Relaxed structures: R-3c RhF3(0001) on P4/mmm Ca3BN3(110)

2 cells of RhF3(0001) on 1 of Ca3BN3(110), with [11-20] along [1-10]; the film is strained by +3.6% and −3.3% in the plane and +0.5% along its normal. The learned potential PET-MAD placed the film on the substrate, for up to three pairs of terminations. DFT then relaxed up to 6 Å on each side of the interface, with the rest of the substrate held and the rest of the film rigid, and the same atoms of each slab alone.

The interface (9 B, 27 Ca, 60 F, 27 N and 20 Rh atoms), relaxed in r2SCAN+rVV10:
143
Lattice="5.0128 0 0 0 8.0988 0 0 0 57.6" pbc="T T F"
Ca 2.508 2.194 7.105
B 0 4.04 7.113
Ca 2.509 5.897 7.106
N 5.007 2.688 7.161
N 0.003 5.391 7.168
Ca 0.003 8.097 7.242
N 2.503 8.093 7.216
Ca 0 2.271 9.617
N 2.504 2.705 9.627
B 2.507 4.05 9.621
N 2.509 5.395 9.631
Ca 0.002 5.825 9.618
N 0 8.097 9.628
Ca 2.507 8.096 9.663
Ca 0 0 12.127
N 2.506 0 12.127
Ca 2.506 2.25 12.127
N 0 2.703 12.127
B 0 4.049 12.127
N 0 5.396 12.127
Ca 2.506 5.848 12.127
N 0 0 14.634
Ca 2.506 0 14.634
Ca 0 2.25 14.634
N 2.506 2.703 14.634
B 2.506 4.049 14.634
N 2.506 5.396 14.634
Ca 0 5.848 14.634
Ca 0 0 17.14
N 2.506 0 17.14
Ca 2.506 2.25 17.14
N 0 2.703 17.14
B 0 4.049 17.14
N 0 5.396 17.14
Ca 2.506 5.848 17.14
N 0 0 19.647
Ca 2.506 0 19.647
Ca 0 2.25 19.647
N 2.506 2.703 19.647
B 2.506 4.049 19.647
N 2.506 5.396 19.647
Ca 0 5.848 19.647
Ca 0 0 22.153
N 2.506 0 22.153
Ca 2.506 2.25 22.153
N 0 2.703 22.153
B 0 4.049 22.153
N 0 5.396 22.153
Ca 2.506 5.848 22.153
N 2.496 5.403 24.499
N 2.618 2.712 24.63
B 2.548 4.064 24.578
Ca 2.404 8.076 24.602
Ca 0.076 2.221 24.716
Ca 0.001 5.764 24.672
N 4.87 8.046 24.725
N 0.318 2.97 26.971
N 1.819 0.417 27.133
B 0.248 4.308 27.125
N 0.034 5.598 27.063
Ca 4.296 7.759 27.086
Ca 2.919 2.938 27.381
Rh 0.818 1.514 28.216
Ca 1.797 6.299 28.64
F 2.764 4.377 29.199
F 3.604 7.269 29.345
F 3.151 1.918 29.436
F 1.02 0.083 29.749
F 0.583 2.86 29.763
F 0.44 5.549 30.055
Rh 2.256 3.112 30.756
Rh 4.812 7.136 30.957
F 3.943 3.164 31.826
F 3.936 0.528 31.955
F 1.498 1.773 31.974
F 1.454 4.409 32.047
F 3.821 5.86 32.053
F 1.379 7.051 32.136
Rh 2.316 0.404 33.13
Rh 4.768 4.439 33.097
F 0.669 0.338 34.236
F 3.183 1.783 34.227
F 0.622 3.053 34.203
F 3.138 4.384 34.22
F 0.608 5.753 34.312
F 3.155 7.142 34.276
Rh 4.797 1.697 35.374
Rh 2.29 5.746 35.374
F 3.933 0.337 36.5
F 1.419 1.68 36.498
F 3.934 3.07 36.519
F 1.427 4.387 36.5
F 3.925 5.729 36.498
F 1.428 7.119 36.519
Rh 2.289 3.047 37.644
Rh 4.795 7.096 37.644
F 0.659 0.365 38.781
F 3.152 1.705 38.785
F 0.638 3.023 38.76
F 3.165 4.415 38.781
F 0.646 5.754 38.785
F 3.144 7.072 38.76
Rh 2.29 0.347 39.913
Rh 4.797 4.396 39.913
F 3.925 0.33 41.037
F 3.933 3.037 41.039
F 1.419 4.379 41.037
F 1.427 7.086 41.039
F 1.428 1.72 41.058
F 3.934 5.769 41.058
Rh 4.795 1.697 42.183
Rh 2.289 5.746 42.183
F 0.646 0.355 43.324
F 3.144 1.673 43.299
F 0.659 3.065 43.32
F 3.152 4.404 43.324
F 0.638 5.723 43.299
F 3.165 7.114 43.32
Rh 2.29 3.047 44.452
Rh 4.797 7.096 44.452
F 3.934 0.37 45.597
F 1.427 1.687 45.578
F 3.925 3.029 45.576
F 1.428 4.419 45.597
F 3.933 5.736 45.578
F 1.419 7.079 45.576
Rh 2.313 0.326 46.728
Rh 4.781 4.385 46.727
F 0.703 5.808 47.743
F 3.232 7.022 47.804
F 0.705 0.294 47.861
F 3.201 1.629 47.884
F 0.609 3.053 47.9
F 3.118 4.326 47.868
Rh 2.278 5.752 48.992
Rh 4.862 1.656 49.072
F 1.372 1.81 50.095
F 3.96 2.858 50.139
F 1.895 7.347 50.154
F 4.269 0.215 50.271
F 1.129 4.785 50.272
Rh 0.138 6.542 50.354
F 3.533 5.514 50.458

The strained slab of R-3c RhF3(0001) alone (60 F and 20 Rh atoms), relaxed in r2SCAN+rVV10:
80
Lattice="5.0128 0 0 0 8.0988 0 0 0 34.56" pbc="T T F"
F 2.907 2.051 6.783
F 3.724 7.507 6.768
Rh 4.63 1.204 6.88
F 1.229 0.108 7.08
F 0.537 2.954 7.134
F 2.891 4.575 7.136
F 0.693 5.769 7.257
Rh 2.195 3.199 8.18
Rh 5.011 7.162 8.23
F 1.45 1.707 9.339
F 3.883 3.177 9.259
F 3.963 5.913 9.332
F 3.993 0.437 9.438
F 1.437 4.464 9.479
F 1.494 7.018 9.496
Rh 2.321 0.387 10.525
Rh 4.754 4.478 10.481
F 0.663 0.35 11.625
F 3.15 1.784 11.636
F 0.576 3.081 11.6
F 3.114 4.409 11.595
F 0.601 5.787 11.691
F 3.166 7.132 11.673
Rh 4.779 1.705 12.762
Rh 2.273 5.754 12.762
F 3.916 0.345 13.889
F 1.401 1.688 13.887
F 3.917 3.078 13.907
F 1.409 4.395 13.889
F 3.908 5.737 13.887
F 1.41 7.127 13.907
Rh 2.271 3.055 15.032
Rh 4.777 7.104 15.032
F 0.621 3.031 16.148
F 3.127 7.081 16.148
F 0.641 0.374 16.17
F 3.134 1.713 16.173
F 3.148 4.423 16.17
F 0.628 5.763 16.173
Rh 2.273 0.355 17.301
Rh 4.779 4.405 17.301
F 3.908 0.338 18.426
F 1.41 1.728 18.446
F 3.916 3.045 18.428
F 1.401 4.388 18.426
F 3.917 5.778 18.446
F 1.409 7.095 18.428
Rh 4.777 1.705 19.571
Rh 2.271 5.754 19.571
F 0.628 0.363 20.712
F 3.127 1.681 20.687
F 0.641 3.073 20.709
F 3.134 4.413 20.712
F 0.621 5.731 20.687
F 3.148 7.123 20.709
Rh 2.273 3.055 21.84
Rh 4.779 7.104 21.84
F 3.917 0.378 22.985
F 1.409 1.695 22.967
F 3.908 3.038 22.965
F 1.41 4.428 22.985
F 3.916 5.745 22.967
F 1.401 7.087 22.965
Rh 2.295 0.334 24.117
Rh 4.764 4.393 24.116
F 0.685 5.817 25.131
F 0.688 0.303 25.249
F 3.214 7.031 25.193
F 3.183 1.637 25.273
F 0.591 3.061 25.288
F 3.101 4.335 25.256
Rh 2.26 5.76 26.381
Rh 4.844 1.664 26.46
F 1.354 1.818 27.483
F 3.942 2.867 27.528
F 1.878 7.356 27.542
F 4.251 0.224 27.659
F 1.112 4.793 27.661
Rh 0.121 6.55 27.743
F 3.516 5.522 27.847
